Relaxed point defects in SnS2 (R-3m)

Each is one defect in a periodic cell, named by the atoms that it adds and removes. Nearby atoms may have rearranged, and its site needn't be the most stable one. Unless it was free, the lattice is the bulk crystal's, which may come from another functional.

One S vacancy (S41Sn21, charge +2), relaxed in r2SCAN+rVV10:
62
Lattice="1.8307 -9.5124 0 9.1533 -3.1708 0 -1.8307 1.0569 17.8995" pbc="T T T"
Sn 1.836 -9.508 0.033
Sn 5.491 -9.519 0.043
Sn 9.166 -9.514 0.042
Sn 3.664 -6.35 0.026
Sn 7.323 -6.344 0.036
Sn 1.835 -3.174 0.025
Sn 5.497 -3.171 0.026
S 7.329 -10.58 1.519
S 1.832 -7.404 1.524
S 5.48 -7.415 1.52
S 9.148 -7.395 1.519
S 3.659 -4.241 1.501
S 7.317 -4.235 1.51
S 1.822 -1.073 1.517
S 1.806 -5.168 4.444
S 3.774 -2.182 4.448
S 5.396 -5.391 4.457
S 9.203 -11.674 4.57
S 3.602 -8.51 4.584
S 7.317 -8.472 4.564
S -0.015 -2.052 4.578
Sn 1.828 -7.188 5.812
Sn 7.135 -4.354 5.832
Sn 2.023 -1.178 5.825
Sn 7.366 -10.571 6.036
Sn 9.129 -7.382 6.036
Sn 3.668 -4.24 6.02
Sn 5.49 -7.451 6.053
S 5.44 -9.569 7.48
S 9.224 -9.551 7.47
S 3.606 -6.38 7.456
S 7.335 -6.3 7.486
S 5.56 -3.202 7.464
S 1.834 -3.106 7.454
S 9.155 -11.624 10.406
S 3.636 -8.454 10.399
S 7.314 -8.449 10.389
S 1.823 -5.268 10.412
S 5.478 -5.274 10.406
S -0.007 -2.093 10.406
S 3.656 -2.112 10.409
Sn 7.324 -10.558 11.879
Sn 1.831 -7.385 11.893
Sn 5.485 -7.387 11.87
Sn -0.003 -4.213 11.882
Sn 3.661 -4.214 11.897
Sn 7.325 -4.214 11.893
Sn 1.831 -1.043 11.891
S 5.503 -9.488 13.334
S 9.157 -9.494 13.337
S 3.674 -6.328 13.343
S 7.326 -6.331 13.334
S 1.832 -3.151 13.344
S 5.502 -3.15 13.344
S 0.009 0.018 13.35
S 7.335 -10.562 16.477
S 1.845 -7.4 16.472
S 5.504 -7.402 16.492
S 0.01 -4.225 16.472
S 3.672 -4.229 16.476
S 7.331 -4.22 16.481
S 1.844 -1.049 16.474

One S vacancy (S41Sn21, charge -2), relaxed in r2SCAN+rVV10:
62
Lattice="1.8307 -9.5124 0 9.1533 -3.1708 0 -1.8307 1.0569 17.8995" pbc="T T T"
Sn 1.847 -9.506 0.006
Sn 9.168 -9.503 0.005
Sn 3.67 -6.34 0.006
Sn 7.335 -6.344 0.001
Sn 1.836 -3.167 -0.001
Sn 5.494 -3.164 0.002
S 7.32 -10.572 1.467
S 1.836 -7.402 1.475
S 5.506 -7.411 1.462
S 9.172 -7.403 1.483
S 3.654 -4.23 1.467
S 7.325 -4.225 1.459
S 1.836 -1.061 1.464
S 9.116 -11.692 4.424
S 3.794 -8.464 4.379
S 5.357 -5.384 4.386
S 9.118 -5.391 4.408
S 7.35 -8.496 4.503
S 3.606 -2.178 4.584
S 1.831 -5.5 4.668
Sn 7.175 -4.337 5.612
Sn 5.481 -7.462 5.941
Sn 7.343 -10.591 5.981
Sn 9.191 -7.467 6.003
Sn 3.611 -4.284 6.038
Sn 1.768 -0.995 5.989
Sn 1.899 -7.691 6.246
S 7.374 -6.229 7.323
S 5.605 -3.214 7.36
S 5.55 -9.481 7.481
S 9.037 -9.48 7.519
S 3.83 -6.305 7.525
S 1.825 -3.237 7.503
S 3.664 -2.087 10.45
S 9.156 -11.607 10.455
S 3.652 -8.432 10.451
S 7.316 -8.411 10.451
S 1.831 -5.257 10.464
S 5.501 -5.248 10.468
S -0.003 -2.07 10.452
Sn 7.315 -10.522 11.921
Sn 1.822 -7.362 11.935
Sn 5.489 -7.355 11.928
Sn -0.017 -4.181 11.922
Sn 3.658 -4.182 11.926
Sn 7.32 -4.187 11.94
Sn 1.825 -1.012 11.925
S 5.474 -9.456 13.403
S 9.135 -9.449 13.402
S 3.654 -6.283 13.403
S 7.312 -6.283 13.415
S 1.811 -3.116 13.393
S 5.478 -3.109 13.405
S -0.012 0.051 13.415
S 7.344 -10.564 16.438
S 1.851 -7.389 16.426
S 5.509 -7.397 16.421
S 0.029 -4.211 16.423
S 3.67 -4.215 16.43
S 7.338 -4.212 16.426
S 1.842 -1.049 16.419
Sn 3.673 -8.457 17.895

One S vacancy (S41Sn21, charge +1, atomic moments summing to 0.6 μB), loosely relaxed in r2SCAN+rVV10:
62
Lattice="1.8307 -9.5124 0 9.1533 -3.1708 0 -1.8307 1.0569 17.8995" pbc="T T T"
Sn 5.482 -9.51 0.004
Sn 9.142 -9.512 0.009
Sn 7.311 -6.34 0.008
Sn 1.822 -3.166 0.001
Sn 5.48 -3.172 0.004
Sn 9.142 -3.169 0.006
S 7.306 -10.578 1.476
S 1.817 -7.403 1.475
S 5.47 -7.408 1.475
S 9.142 -7.398 1.479
S 3.639 -4.241 1.47
S 7.303 -4.234 1.48
S 1.815 -1.061 1.477
S 5.376 -5.426 4.421
S 3.793 -2.251 4.418
S 9.175 -11.686 4.503
S 3.658 -8.534 4.526
S 7.325 -8.483 4.533
S 0.009 -2.092 4.532
S 1.815 -5.344 4.565
Sn 7.13 -4.341 5.739
Sn 2.048 -1.18 5.746
Sn 7.393 -10.586 6
Sn 5.486 -7.47 6.014
Sn 9.151 -7.427 6.021
Sn 3.659 -4.282 6.012
Sn 1.84 -7.382 6.097
S 5.444 -9.591 7.441
S 7.351 -6.271 7.411
S 5.571 -3.201 7.419
S 1.839 -3.086 7.418
S 9.082 -9.471 7.549
S 3.76 -6.309 7.529
S 3.651 -8.432 10.448
S 1.829 -5.252 10.446
S -0.005 -2.077 10.446
S 9.158 -11.607 10.459
S 7.313 -8.418 10.455
S 5.491 -5.256 10.46
S 3.659 -2.093 10.452
Sn 7.322 -10.536 11.918
Sn 1.838 -7.364 11.923
Sn 5.496 -7.364 11.926
Sn 0.01 -4.19 11.919
Sn 3.666 -4.196 11.927
Sn 7.328 -4.203 11.932
Sn 1.832 -1.026 11.921
S 5.499 -9.475 13.38
S 0.008 -6.304 13.372
S 3.676 -6.307 13.387
S 7.344 -6.314 13.389
S 1.846 -3.131 13.387
S 5.504 -3.128 13.384
S 0.011 0.04 13.385
S 7.317 -10.561 16.446
S 1.826 -7.394 16.44
S 5.491 -7.389 16.446
S -0.01 -4.218 16.446
S 3.661 -4.223 16.44
S 7.317 -4.22 16.445
S 1.833 -1.044 16.442
Sn 1.821 -5.285 17.896

One Sn vacancy (S42Sn20, charge -4), loosely relaxed in r2SCAN+rVV10:
62
Lattice="1.8307 -9.5124 0 9.1533 -3.1708 0 -1.8307 1.0569 17.8995" pbc="T T T"
Sn 5.485 -9.53 0.121
Sn 9.161 -9.528 0.09
Sn 3.656 -6.353 0.112
Sn 7.315 -6.354 0.112
Sn 1.824 -3.187 0.122
Sn 5.491 -3.191 0.105
Sn -0.01 -0.009 0.125
S 7.324 -10.591 1.572
S 1.826 -7.419 1.585
S 5.487 -7.425 1.588
S 9.146 -7.425 1.58
S 3.657 -4.251 1.588
S 7.306 -4.244 1.586
S 1.818 -1.077 1.594
S 9.155 -11.648 4.507
S 7.315 -8.511 4.501
S 3.659 -8.386 4.46
S 9.058 -5.371 4.458
S 1.812 -5.308 4.505
S 3.735 -2.185 4.469
S 5.481 -5.314 4.575
Sn 7.232 -10.594 5.981
Sn 1.884 -7.507 5.967
Sn 5.448 -7.513 5.969
Sn 9.207 -7.34 5.973
Sn 7.418 -4.26 5.965
Sn 3.619 -4.176 5.971
S 9.179 -9.542 7.37
S 3.687 -6.368 7.439
S 7.334 -6.35 7.444
S 5.499 -3.202 7.441
S 5.587 -9.485 7.486
S 1.843 -3.282 7.473
S -0.063 0.017 7.468
S 9.142 -11.591 10.331
S 3.656 -8.425 10.332
S 7.331 -8.411 10.346
S 1.833 -5.261 10.323
S 5.484 -5.243 10.337
S -0.009 -2.077 10.334
S 3.665 -2.092 10.33
Sn 7.332 -10.53 11.817
Sn 5.486 -7.352 11.804
Sn 1.823 -7.347 11.814
Sn 0.009 -4.188 11.815
Sn 3.651 -4.192 11.806
Sn 7.319 -4.179 11.807
Sn 1.836 -1.02 11.787
S 5.493 -9.46 13.291
S 0.002 -6.285 13.329
S 3.671 -6.286 13.311
S 7.324 -6.285 13.295
S 1.836 -3.116 13.305
S 5.485 -3.14 13.303
S 0.009 0.049 13.291
S 7.332 -10.589 16.508
S 1.829 -7.413 16.531
S 5.488 -7.411 16.519
S 0.014 -4.218 16.503
S 3.659 -4.237 16.509
S 7.327 -4.227 16.53
S 1.83 -1.066 16.528

One Sn vacancy (S42Sn20, charge -3, atomic moments summing to 0.6 μB), relaxed in r2SCAN+rVV10:
62
Lattice="1.8307 -9.5124 0 9.1533 -3.1708 0 -1.8307 1.0569 17.8995" pbc="T T T"
Sn 5.489 -9.529 0.118
Sn 9.152 -9.516 0.093
Sn 7.314 -6.354 0.122
Sn 3.668 -6.35 0.115
Sn 1.82 -3.188 0.12
Sn 5.483 -3.177 0.103
Sn -0.009 -0.007 0.128
S 7.321 -10.581 1.569
S 1.824 -7.406 1.571
S 5.49 -7.423 1.586
S 9.139 -7.425 1.582
S 3.649 -4.248 1.575
S 7.295 -4.24 1.576
S 1.821 -1.078 1.582
S 9.04 -5.398 4.4
S 9.126 -11.645 4.502
S 7.303 -8.528 4.523
S 3.674 -8.414 4.482
S 1.816 -5.335 4.492
S 3.698 -2.174 4.514
S 5.455 -5.303 4.563
Sn 9.187 -7.358 5.928
Sn 7.424 -4.268 5.919
Sn 7.22 -10.597 6.03
Sn 1.875 -7.501 5.953
Sn 5.45 -7.509 6
Sn 3.615 -4.195 5.983
S 9.192 -9.552 7.376
S 3.671 -6.354 7.445
S 7.338 -6.347 7.412
S 1.811 -3.261 7.442
S 5.516 -3.219 7.443
S -0.04 -0.005 7.43
S 5.587 -9.469 7.531
S 9.151 -11.587 10.345
S 3.659 -8.417 10.343
S 7.34 -8.415 10.343
S 5.5 -5.246 10.346
S -0.002 -2.075 10.348
S 3.671 -2.087 10.336
S 1.827 -5.257 10.352
Sn 7.335 -10.527 11.807
Sn 1.832 -7.351 11.822
Sn 5.499 -7.355 11.799
Sn -0.002 -4.185 11.824
Sn 3.664 -4.191 11.803
Sn 7.331 -4.179 11.813
Sn 1.845 -1.016 11.785
S 5.505 -9.461 13.286
S 0.008 -6.296 13.319
S 3.683 -6.292 13.302
S 7.32 -6.28 13.305
S 1.844 -3.117 13.292
S 5.496 -3.128 13.296
S 0.03 0.042 13.292
S 7.331 -10.576 16.518
S 1.832 -7.406 16.536
S 5.484 -7.398 16.519
S 0.024 -4.227 16.514
S 3.667 -4.228 16.517
S 7.322 -4.225 16.538
S 1.82 -1.063 16.522

One interstitial Sn atom (S42Sn22, charge +4), loosely relaxed in r2SCAN+rVV10:
64
Lattice="1.8307 -9.5124 0 9.1533 -3.1708 0 -1.8307 1.0569 17.8995" pbc="T T T"
S 7.315 -10.692 1.332
S 3.735 -4.173 1.318
S 7.219 -4.186 1.318
S 1.85 -7.395 1.381
S 5.473 -7.441 1.381
S 9.133 -7.401 1.405
S 1.797 -1.036 1.364
Sn 5.481 -3.19 2.996
S 5.485 -5.252 4.546
S 9.11 -11.681 4.55
S 7.28 -8.498 4.625
S 1.849 -5.328 4.635
S 3.706 -2.168 4.551
S -0.009 -2.105 4.633
S 3.649 -8.489 4.692
Sn 7.347 -10.582 6.139
Sn 9.146 -7.42 6.065
Sn 7.317 -4.262 6.142
Sn 3.649 -4.238 6.136
Sn 5.514 -7.563 6.218
Sn 1.937 -7.332 6.224
Sn 1.681 -1.022 6.231
S 5.48 -9.635 7.614
S 9.171 -9.524 7.559
S 7.314 -6.368 7.556
S 3.761 -6.319 7.613
S 1.829 -3.174 7.551
S 5.494 -3.186 7.552
S -0.088 0.051 7.635
S 7.303 -8.436 10.441
S 1.826 -5.269 10.433
S -0.011 -2.102 10.44
S 9.137 -11.607 10.465
S 3.648 -8.446 10.454
S 5.492 -5.262 10.47
S 3.661 -2.11 10.464
Sn 7.323 -10.544 11.923
Sn 1.83 -7.375 11.916
Sn 5.484 -7.376 11.92
Sn 0 -4.216 11.897
Sn 3.656 -4.217 11.926
Sn 7.33 -4.205 11.928
Sn 1.832 -1.044 11.914
S 5.496 -9.489 13.377
S 0.016 -6.304 13.375
S 3.673 -6.329 13.389
S 7.339 -6.325 13.378
S 1.83 -3.152 13.375
S 5.494 -3.146 13.38
S 0.012 0.027 13.379
S 7.395 -10.496 16.247
S 1.831 -7.382 16.264
S 3.684 -4.311 16.259
S 1.743 -1.023 16.257
S 5.518 -7.497 16.372
S 0.075 -4.159 16.366
S 7.229 -4.188 16.353
Sn 3.666 -2.105 17.445
Sn 0.024 -8.387 17.739
Sn 3.588 -8.459 17.75
Sn 7.421 -8.426 17.795
Sn 5.466 -5.385 17.786
Sn 1.87 -5.337 17.762
Sn -0.091 -2.046 17.78

One interstitial Sn atom (S42Sn22, charge +2), loosely relaxed in r2SCAN+rVV10:
64
Lattice="1.8307 -9.5124 0 9.1533 -3.1708 0 -1.8307 1.0569 17.8995" pbc="T T T"
S 7.314 -10.593 1.226
S 3.655 -4.217 1.228
S 7.292 -4.216 1.219
S 1.823 -7.401 1.281
S 5.465 -7.413 1.271
S 9.129 -7.387 1.303
S 1.81 -1.043 1.269
Sn 5.478 -3.187 3.037
S 9.186 -11.637 4.711
S 3.668 -8.497 4.732
S 7.311 -8.505 4.681
S 1.858 -5.308 4.681
S 5.484 -5.34 4.713
S 9.119 -5.29 4.683
S 3.628 -2.122 4.721
Sn 9.155 -7.418 6.122
Sn 7.344 -10.558 6.223
Sn 5.505 -7.501 6.222
Sn 1.885 -7.369 6.226
Sn 3.631 -4.257 6.222
Sn 7.347 -4.275 6.23
Sn 1.755 -1.059 6.232
S 9.173 -9.502 7.635
S 7.337 -6.387 7.631
S 1.815 -3.187 7.633
S 5.499 -3.188 7.615
S 5.49 -9.573 7.667
S 3.703 -6.354 7.666
S -0.021 0.013 7.675
S 9.146 -11.614 10.473
S 3.654 -8.453 10.474
S 7.314 -8.445 10.477
S 1.822 -5.272 10.47
S 5.488 -5.269 10.471
S -0.008 -2.106 10.474
S 3.661 -2.112 10.469
Sn 7.324 -10.556 11.931
Sn 1.832 -7.378 11.928
Sn 5.49 -7.38 11.929
Sn 0.002 -4.215 11.934
Sn 3.66 -4.217 11.93
Sn 7.323 -4.212 11.93
Sn 1.835 -1.053 11.927
S 5.498 -9.495 13.385
S 0.01 -6.322 13.392
S 3.673 -6.326 13.394
S 7.331 -6.324 13.391
S 1.844 -3.156 13.394
S 5.497 -3.154 13.391
S 0.011 0.021 13.381
S 7.357 -10.514 16.199
S 1.827 -7.382 16.196
S 5.501 -7.427 16.249
S 3.665 -4.266 16.201
S 0.025 -4.183 16.243
S 7.282 -4.203 16.243
S 1.771 -1.026 16.19
Sn 3.649 -2.099 17.476
Sn 0.016 -8.417 17.666
Sn 3.617 -8.446 17.666
Sn 7.372 -8.417 17.696
Sn 1.83 -5.312 17.674
Sn 5.476 -5.335 17.69
Sn -0.061 -2.074 17.691

One interstitial Sn atom (S42Sn22, charge +3, atomic moments summing to 0.7 μB), relaxed in r2SCAN+rVV10:
64
Lattice="1.8307 -9.5124 0 9.1533 -3.1708 0 -1.8307 1.0569 17.8995" pbc="T T T"
S 7.312 -10.646 1.277
S 1.83 -7.389 1.33
S 5.47 -7.427 1.327
S 9.13 -7.392 1.341
S 3.696 -4.193 1.271
S 7.254 -4.201 1.266
S 1.798 -1.041 1.32
Sn 5.479 -3.19 3.015
S 9.146 -11.665 4.636
S 5.487 -5.296 4.635
S 3.669 -2.151 4.643
S 3.657 -8.499 4.701
S 7.304 -8.501 4.667
S 1.857 -5.317 4.656
S 9.132 -5.285 4.661
Sn 9.16 -7.418 6.104
Sn 7.344 -10.574 6.188
Sn 5.502 -7.525 6.208
Sn 1.904 -7.358 6.209
Sn 3.641 -4.254 6.184
Sn 7.334 -4.272 6.193
Sn 1.731 -1.047 6.218
S 5.486 -9.595 7.636
S 9.175 -9.516 7.597
S 7.322 -6.386 7.593
S 3.722 -6.345 7.637
S 1.83 -3.178 7.598
S 5.497 -3.191 7.59
S -0.042 0.028 7.646
S 9.144 -11.607 10.469
S 3.654 -8.449 10.467
S 7.31 -8.44 10.462
S 1.823 -5.269 10.46
S 5.491 -5.264 10.476
S -0.01 -2.103 10.458
S 3.661 -2.105 10.468
Sn 7.325 -10.549 11.928
Sn 1.834 -7.378 11.925
Sn 5.49 -7.378 11.927
Sn -0.002 -4.212 11.92
Sn 3.659 -4.211 11.93
Sn 7.329 -4.204 11.931
Sn 1.832 -1.047 11.922
S 5.497 -9.493 13.382
S 0.014 -6.311 13.384
S 3.675 -6.323 13.391
S 7.333 -6.317 13.39
S 1.836 -3.152 13.386
S 5.498 -3.148 13.388
S 0.013 0.024 13.384
S 7.374 -10.508 16.221
S 1.828 -7.382 16.227
S 3.669 -4.287 16.223
S 1.761 -1.021 16.22
S 5.502 -7.464 16.305
S 0.048 -4.17 16.304
S 7.252 -4.191 16.297
Sn 3.655 -2.104 17.462
Sn 3.598 -8.453 17.711
Sn 0.02 -8.397 17.705
Sn 7.39 -8.424 17.737
Sn 5.464 -5.36 17.729
Sn 1.85 -5.326 17.717
Sn -0.074 -2.056 17.728

One interstitial Sn atom (S42Sn22, charge +1, atomic moments summing to 0.6 μB), loosely relaxed in r2SCAN+rVV10:
64
Lattice="1.8307 -9.5124 0 9.1533 -3.1708 0 -1.8307 1.0569 17.8995" pbc="T T T"
S 7.323 -10.593 1.25
S 1.841 -7.392 1.288
S 5.479 -7.422 1.286
S 9.137 -7.4 1.311
S 3.661 -4.224 1.25
S 7.324 -4.235 1.261
S 1.826 -1.059 1.281
Sn 5.487 -3.194 3.026
S 9.18 -11.631 4.702
S 3.673 -8.482 4.713
S 7.305 -8.491 4.674
S 1.844 -5.309 4.683
S 5.477 -5.336 4.708
S 9.105 -5.301 4.678
S 3.617 -2.118 4.705
Sn 9.145 -7.418 6.119
Sn 7.331 -10.554 6.209
Sn 5.494 -7.494 6.212
Sn 1.883 -7.376 6.214
Sn 3.626 -4.253 6.211
Sn 7.341 -4.268 6.22
Sn 1.76 -1.057 6.218
S 9.165 -9.502 7.627
S 7.328 -6.376 7.626
S 1.803 -3.2 7.629
S 5.493 -3.182 7.611
S 5.493 -9.552 7.668
S 3.688 -6.35 7.662
S -0.026 0.007 7.673
S 9.143 -11.611 10.467
S 3.652 -8.451 10.471
S 7.314 -8.444 10.473
S 1.821 -5.271 10.466
S 5.486 -5.264 10.469
S -0.011 -2.107 10.469
S 3.659 -2.11 10.465
Sn 7.324 -10.555 11.928
Sn 1.83 -7.377 11.924
Sn 5.492 -7.378 11.923
Sn 0.002 -4.215 11.93
Sn 3.657 -4.215 11.929
Sn 7.325 -4.209 11.928
Sn 1.832 -1.053 11.923
S 5.496 -9.493 13.378
S 0.01 -6.322 13.388
S 3.672 -6.328 13.387
S 7.333 -6.323 13.385
S 1.84 -3.155 13.392
S 5.497 -3.154 13.388
S 0.012 0.023 13.38
S 7.366 -10.494 16.195
S 1.826 -7.378 16.211
S 3.657 -4.285 16.197
S 7.289 -4.214 16.239
S 1.773 -1.026 16.194
S 5.506 -7.418 16.262
S 0.025 -4.198 16.259
Sn 3.664 -2.107 17.481
Sn 3.624 -8.452 17.681
Sn 0.014 -8.424 17.677
Sn 7.37 -8.424 17.713
Sn 1.845 -5.311 17.695
Sn 5.477 -5.327 17.703
Sn -0.054 -2.08 17.697

Sn in place of one S atom (S41Sn22, charge -2), loosely relaxed in r2SCAN+rVV10:
63
Lattice="1.8307 -9.5124 0 9.1533 -3.1708 0 -1.8307 1.0569 17.8995" pbc="T T T"
S 7.306 -10.536 1.417
S 1.818 -7.418 1.421
S 5.485 -7.435 1.414
S 9.173 -7.396 1.414
S 3.627 -4.24 1.411
S 7.323 -4.207 1.423
S 1.818 -1.058 1.357
S 9.16 -11.666 4.53
S 3.661 -8.496 4.529
S 7.335 -8.486 4.52
S 1.831 -5.333 4.51
S 5.504 -5.324 4.507
S 0.008 -2.147 4.527
S 3.657 -2.143 4.514
Sn 7.329 -10.595 5.992
Sn 1.84 -7.423 6.007
Sn 5.499 -7.427 5.995
Sn 9.168 -7.429 5.999
Sn 3.671 -4.26 5.979
Sn 7.329 -4.261 6
Sn 1.841 -1.088 6.01
S 5.512 -9.538 7.466
S 9.167 -9.532 7.466
S 3.676 -6.359 7.466
S 7.332 -6.363 7.465
S 1.847 -3.199 7.467
S 5.501 -3.19 7.456
S 0.012 -0.023 7.468
S 9.115 -11.565 10.409
S 3.727 -8.414 10.392
S 7.308 -8.435 10.444
S -0.027 -2.166 10.397
S 1.842 -5.312 10.509
S 5.515 -5.212 10.517
S 3.615 -2.106 10.499
Sn 7.362 -10.538 11.926
Sn 5.475 -7.401 11.929
Sn -0.026 -4.186 11.927
Sn 1.825 -1.046 11.918
Sn 1.853 -7.375 11.983
Sn 3.653 -4.208 11.992
Sn 7.327 -4.186 11.985
S 5.581 -9.485 13.397
S 9.112 -9.41 13.416
S 7.275 -6.39 13.398
S 3.789 -6.257 13.45
S 1.813 -3.266 13.437
S 5.38 -3.06 13.443
Sn 0.037 -0.012 13.949
S 1.825 -7.393 16.33
S -0.02 -4.213 16.343
S 7.303 -4.202 16.336
S 1.858 -1.059 16.347
S 7.329 -10.54 16.368
S 5.497 -7.415 16.362
S 3.648 -4.19 16.374
Sn 9.13 -11.606 17.823
Sn 3.672 -8.452 17.811
Sn 7.33 -8.449 17.843
Sn 1.829 -5.267 17.824
Sn 5.474 -5.294 17.839
Sn -0.006 -2.125 17.802
Sn 3.668 -2.108 17.86

Sn in place of one S atom (S41Sn22, charge -1, atomic moments summing to 0.6 μB), relaxed in r2SCAN+rVV10:
63
Lattice="1.8307 -9.5124 0 9.1533 -3.1708 0 -1.8307 1.0569 17.8995" pbc="T T T"
S 3.638 -4.234 1.442
S 1.83 -1.077 1.421
S 7.312 -10.566 1.452
S 1.814 -7.42 1.46
S 5.497 -7.439 1.473
S 9.163 -7.409 1.451
S 7.326 -4.229 1.46
S 9.154 -11.661 4.506
S 3.663 -8.484 4.503
S 7.331 -8.482 4.497
S 1.832 -5.315 4.493
S 5.499 -5.315 4.485
S 0.005 -2.139 4.498
S 3.664 -2.139 4.491
Sn 7.332 -10.589 5.97
Sn 1.838 -7.416 5.972
Sn 5.505 -7.418 5.968
Sn 9.164 -7.417 5.971
Sn 7.33 -4.258 5.974
Sn 3.675 -4.25 5.959
Sn 1.844 -1.081 5.973
S 5.513 -9.527 7.433
S 9.17 -9.52 7.434
S 7.334 -6.36 7.441
S 3.68 -6.35 7.429
S 1.849 -3.189 7.43
S 5.505 -3.185 7.431
S 0.016 -0.016 7.432
S 9.088 -11.578 10.363
S 3.735 -8.38 10.353
S 7.313 -8.447 10.444
S 1.839 -5.214 10.413
S -0.027 -2.144 10.412
S 5.511 -5.204 10.547
S 3.602 -2.084 10.497
Sn 1.835 -7.334 11.73
Sn 7.333 -10.554 11.923
Sn 5.498 -7.394 11.939
Sn -0.026 -4.184 11.91
Sn 1.807 -1.006 11.924
Sn 3.636 -4.189 11.991
Sn 7.335 -4.178 12.009
S 0.04 -6.352 13.344
S 5.596 -9.465 13.405
S 3.665 -6.352 13.382
S 7.315 -6.424 13.428
S 1.786 -3.262 13.432
S 5.353 -3.079 13.456
Sn 0.039 0.033 14.005
S 7.351 -10.558 16.409
S 1.831 -7.382 16.396
S 5.488 -7.41 16.405
S -0.001 -4.231 16.401
S 3.655 -4.216 16.417
S 7.301 -4.221 16.383
S 1.856 -1.067 16.394
Sn 3.674 -8.46 17.872
Sn 7.325 -8.46 17.876
Sn 1.839 -5.28 17.892
Sn 5.474 -5.305 17.889
Sn -0.011 -2.132 17.853
Sn 3.683 -2.123 17.887
Sn 7.316 -2.112 17.882
